Relaxed structures from a DFT study of a 3-layer stack of MoSe2 in AbA CaC AbA stacking; sites lettered from the bottom, anions in capitals

They can include metastable forms, forms that only their symmetry keeps from distorting, and reference structures, such as a clean host or a free molecule. Many lattices were held, and may come from another functional.

A free-standing sheet (3 Mo and 6 Se atoms), relaxed in r2SCAN+rVV10:
9
Lattice="2.8598 -1.6511 0 2.8598 1.6511 0 0 0 31" pbc="T T F"
Se 0 0 7.269
Mo 1.907 0 8.93
Se 0 0 10.591
Se 3.813 0 13.839
Mo 0 0 15.5
Se 3.813 0 17.161
Se 0 0 20.409
Mo 1.907 0 22.07
Se 0 0 23.731

A free-standing sheet (3 Mo and 6 Se atoms), relaxed in rev-vdW-DF2:
9
Lattice="2.8525 -1.6469 0 2.8525 1.6469 0 0 0 31" pbc="T T F"
Se 0 0 7.304
Mo 1.902 0 8.983
Se 0 0 10.662
Se 3.803 0 13.82
Mo 0 0 15.5
Se 3.803 0 17.18
Se 0 0 20.338
Mo 1.902 0 22.017
Se 0 0 23.696

A free-standing sheet (3 Mo and 6 Se atoms), relaxed in LDA:
9
Lattice="2.8095 -1.6221 0 2.8095 1.6221 0 0 0 31" pbc="T T F"
Se 0 0 7.467
Mo 1.873 0 9.129
Se 0 0 10.793
Se 3.746 0 13.836
Mo 0 0 15.5
Se 3.746 0 17.164
Se 0 0 20.207
Mo 1.873 0 21.871
Se 0 0 23.533
